Relaxed crystal structures

HfHO (P4/nmm), relaxed in r2SCAN+rVV10:
{"group": "P4/nmm", "origin": 2, "cell": {"a": 3.495, "c": 4.929}, "sites": [["Hf", "2c", 0.25, 0.25, 0.2493], ["O", "2a", 0.75, 0.25, 0], ["H", "2b", 0.75, 0.25, 0.5]]}

Th2IrH3O2 (I4mm), relaxed in r2SCAN+rVV10:
{"group": "I4mm", "cell": {"a": 3.832, "c": 13.442}, "sites": [["Th", "2a", 0, 0, 0.365], ["Th", "2a", 0, 0, 0.6598], ["Ir", "2a", 0, 0, 1.0045], ["O", "4b", 0, 0.5, 0.256], ["H", "4b", 0, 0.5, 0.0014], ["H", "2a", 0, 0, 0.1291]]}

Th2IrH3O2 (Immm), relaxed in r2SCAN+rVV10:
{"group": "Immm", "cell": {"a": 3.876, "b": 3.877, "c": 13.064}, "sites": [["Th", "4i", 0, 0, 0.3558], ["Ir", "2a", 0, 0, 0], ["O", "4j", 0.5, 0, 0.2487], ["H", "2b", 0, 0.5, 0.5], ["H", "4i", 0, 0, 0.1261]]}

PtTh2H3O2 (Immm), relaxed in r2SCAN+rVV10:
{"group": "Immm", "cell": {"a": 3.948, "b": 3.94, "c": 12.879}, "sites": [["Th", "4i", 0, 0, 0.3546], ["Pt", "2a", 0, 0, 0], ["O", "4j", 0.5, 0, 0.2481], ["H", "2b", 0, 0.5, 0.5], ["H", "4i", 0, 0, 0.1265]]}

Th2OsH3O2 (Immm), relaxed in r2SCAN+rVV10:
{"group": "Immm", "cell": {"a": 3.838, "b": 3.798, "c": 13.371}, "sites": [["Th", "4i", 0, 0, 0.3554], ["Os", "2a", 0, 0, 0], ["O", "4j", 0.5, 0, 0.249], ["H", "2b", 0, 0.5, 0.5], ["H", "4i", 0, 0, 0.1261]]}

IrO(OH) (Pnma), relaxed in r2SCAN+rVV10:
{"group": "Pnma", "cell": {"a": 10.16, "b": 3.205, "c": 4.253}, "sites": [["Ir", "4c", 0.8649, 0.25, 0.0415], ["O", "4c", 0.1888, 0.25, 0.6863], ["O", "4c", 0.0589, 0.25, 0.2104], ["H", "4c", 0.1026, 0.25, 0.4406]]}

Th5Ir2H8O6 (I4/mmm), relaxed in r2SCAN+rVV10:
{"group": "I4/mmm", "cell": {"a": 3.923, "c": 31.522}, "sites": [["Th", "2a", 0, 0, 0], ["Th", "4e", 0, 0, 0.4123], ["Th", "4e", 0, 0, 0.2932], ["Ir", "4e", 0, 0, 0.1473], ["O", "8g", 0, 0.5, 0.0442], ["O", "4d", 0, 0.5, 0.25], ["H", "8g", 0, 0.5, 0.1473], ["H", "4e", 0, 0, 0.0951], ["H", "4e", 0, 0, 0.1995]]}

Th3IrH4O4 (P4/mmm), relaxed in r2SCAN+rVV10:
{"group": "P4/mmm", "cell": {"a": 3.927, "c": 9.278}, "sites": [["Ir", "1a", 0, 0, 0], ["Th", "2h", 0.5, 0.5, 0.2022], ["Th", "1b", 0, 0, 0.5], ["O", "4i", 0, 0.5, 0.3498], ["H", "2f", 0, 0.5, 0], ["H", "2g", 0, 0, 0.1774]]}

Th3IrO4H5 (P4/mmm), relaxed in r2SCAN+rVV10:
{"group": "P4/mmm", "cell": {"a": 3.916, "c": 9.532}, "sites": [["Ir", "1a", 0, 0, 0], ["Th", "2h", 0.5, 0.5, 0.218], ["Th", "1b", 0, 0, 0.5], ["O", "4i", 0, 0.5, 0.3406], ["H", "2f", 0, 0.5, 0], ["H", "2g", 0, 0, 0.1729], ["H", "1d", 0.5, 0.5, 0.5]]}

Th3IrO4H5 (P4/mmm), no spin, relaxed in r2SCAN+rVV10:
{"group": "P4/mmm", "cell": {"a": 3.916, "c": 9.532}, "sites": [["Ir", "1a", 0, 0, 0], ["Th", "2h", 0.5, 0.5, 0.218], ["Th", "1b", 0, 0, 0.5], ["O", "4i", 0, 0.5, 0.3406], ["H", "2f", 0, 0.5, 0], ["H", "2g", 0, 0, 0.1729], ["H", "1d", 0.5, 0.5, 0.5]]}

Th3IrO4H5 (P4/mbm), relaxed in r2SCAN+rVV10:
{"group": "P4/mbm", "cell": {"a": 5.573, "c": 9.45}, "sites": [["Th", "2c", 0, 0.5, 0.5], ["Th", "4e", 0, 0, 0.2182], ["Ir", "2d", 0, 0.5, 0], ["O", "8k", 0.2498, 0.7498, 0.3407], ["H", "2b", 0, 0, 0.5], ["H", "4f", 0, 0.5, 0.1742], ["H", "4g", 0.2234, 0.7234, 0]]}

Th6Ir2O8H9 (P4/m), relaxed in r2SCAN+rVV10:
{"group": "P4/m", "cell": {"a": 5.577, "c": 9.311}, "sites": [["Th", "2f", 0, 0.5, 0.5], ["Th", "2g", 0, 0, 0.2221], ["Th", "2h", 0.5, 0.5, 0.2007], ["Ir", "2e", 0, 0.5, 0], ["O", "8l", 0.2583, 0.2579, 0.3461], ["H", "1b", 0, 0, 0.5], ["H", "4i", 0, 0.5, 0.1768], ["H", "4j", 0.226, 0.7275, 0]]}
